Relaxed point defects in La4ZnLi3O4SbTe3 (Cm)

Each is one defect in a periodic cell, named by the atoms that it adds and removes. Nearby atoms may have rearranged, and its site needn't be the most stable one. Unless it was free, the lattice is the bulk crystal's, which may come from another functional.

Ca in place of one La atom (CaLa15Li12O16Sb4Te12Zn4, charge -1), loosely relaxed in r2SCAN:
64
Lattice="8.4791 -8.4883 0.0013 -8.4791 -8.4883 -0.0013 -8.4638 0 -9.6268" pbc="T T T"
O -8.469 -12.727 -9.615
O -4.238 -12.728 -9.621
O -10.584 -10.6 -9.612
O -6.356 -10.622 -9.612
O -2.12 -10.609 -9.616
O -8.483 -8.492 -9.621
O -4.227 -8.489 -9.624
O -10.586 -6.377 -9.606
O -6.355 -6.357 -9.621
O -2.116 -6.373 -9.61
O -4.241 -4.251 -9.621
O -8.469 -4.248 -9.617
Ca -14.846 -8.486 -8.685
La -6.339 -12.76 -8.513
La -10.604 -12.726 -8.534
La -10.616 -8.486 -8.511
La -6.357 -8.483 -8.533
La -2.077 -8.489 -8.518
La -10.6 -4.243 -8.529
La -6.344 -4.215 -8.512
Te -4.231 -14.809 -6.528
Te -4.228 -10.659 -6.512
Te -8.472 -10.567 -6.515
Te 0.011 -10.564 -6.53
Te -8.471 -6.418 -6.516
Te 0.017 -6.422 -6.535
Te -4.23 -6.326 -6.51
Te -4.229 -2.171 -6.526
Li -2.105 -14.816 -4.773
Li -0.02 -12.728 -4.786
Li -6.338 -10.586 -4.771
Li -2.092 -10.648 -4.773
Li 2.138 -10.57 -4.792
Li -4.249 -8.494 -4.781
Li 4.214 -8.492 -4.802
Li -6.339 -6.392 -4.77
Li 2.138 -6.403 -4.79
Li -2.089 -6.328 -4.775
Li -0.019 -4.259 -4.786
Li -2.103 -2.159 -4.77
Zn -4.08 -12.752 -4.701
Zn -8.338 -8.492 -4.699
Zn 0.157 -8.491 -4.723
Zn -4.077 -4.232 -4.702
Te -6.322 -12.746 -3.122
Te -10.576 -8.488 -3.13
Te -2.065 -8.489 -3.124
Te -6.319 -4.233 -3.126
Sb -2.112 -12.732 -3.011
Sb -6.357 -8.491 -3.034
Sb 2.12 -8.489 -3.021
Sb -2.107 -4.244 -3.009
La 0.02 -14.889 -1.161
La -4.265 -10.602 -1.154
La -0.008 -10.61 -1.171
La 4.232 -10.629 -1.165
La -4.264 -6.385 -1.157
La -0.013 -6.378 -1.165
La 4.24 -6.358 -1.164
La 0.02 -2.093 -1.157
O 2.115 -14.809 -0.026
O -4.207 -8.489 -0.024
O 8.425 -8.488 -0.033
O 2.115 -2.171 -0.021

Ca in place of one La atom (CaLa15Li12O16Sb4Te12Zn4, charge +1), loosely relaxed in r2SCAN:
64
Lattice="8.4791 -8.4883 0.0013 -8.4791 -8.4883 -0.0013 -8.4638 0 -9.6268" pbc="T T T"
O -4.345 -12.827 -9.611
O -10.574 -10.61 -9.619
O -6.349 -10.642 -9.583
O -2.013 -10.497 -9.606
O -8.482 -8.493 -9.624
O -4.195 -8.479 -9.589
O -6.344 -6.355 -9.62
O -4.231 -4.255 -9.622
O -8.041 -16.474 -9.515
O -6.958 -15.391 -9.486
La -10.595 -4.238 -8.579
La -10.594 -12.73 -8.548
La -6.418 -12.691 -8.468
La -10.585 -8.497 -8.49
La -6.365 -8.471 -8.524
La -2.113 -8.398 -8.479
La -6.33 -4.247 -8.491
Ca -14.616 -8.741 -8.375
Te -4.274 -14.824 -6.574
Te -4.243 -10.647 -6.583
Te 0.023 -10.515 -6.56
Te -8.477 -10.58 -6.522
Te -8.487 -6.396 -6.54
Te -0.033 -6.359 -6.466
Te -4.221 -6.324 -6.517
Te -4.199 -2.205 -6.495
Li -2.138 -14.819 -4.811
Zn -4.129 -12.729 -4.791
Li -0.025 -12.696 -4.827
Li -6.339 -10.569 -4.787
Li -2.108 -10.601 -4.841
Li 2.133 -10.582 -4.771
Li -4.264 -8.493 -4.793
Li 4.221 -8.492 -4.789
Li -6.343 -6.394 -4.798
Li 2.126 -6.396 -4.785
Zn -8.314 -8.477 -4.733
Zn 0.162 -8.453 -4.724
Li -2.1 -6.313 -4.732
Zn -4.075 -4.259 -4.67
Li -0.042 -4.25 -4.742
Li -2.086 -2.163 -4.74
Te -6.324 -12.727 -3.125
Sb -2.171 -12.683 -3.097
Te -10.542 -8.495 -3.097
Te -2.085 -8.492 -3.113
Te -6.32 -4.269 -3.087
Sb -6.368 -8.478 -3.03
Sb 2.135 -8.502 -3.017
Sb -2.128 -4.233 -2.949
La -0.149 -14.721 -1.447
La -4.244 -10.616 -1.18
La -0.006 -10.579 -1.205
La -4.158 -6.447 -1.2
La 0.02 -6.395 -1.193
La 4.215 -6.347 -1.203
La 0.103 -2.17 -1.188
La 4.231 -10.611 -1.14
O -2.124 -14.873 -0.054
O 0.026 -12.729 -0.058
O -4.187 -8.481 -0.014
O -2.122 -6.38 -0.019
O 0.003 -4.24 -0.025
O 2.122 -2.192 -0.009
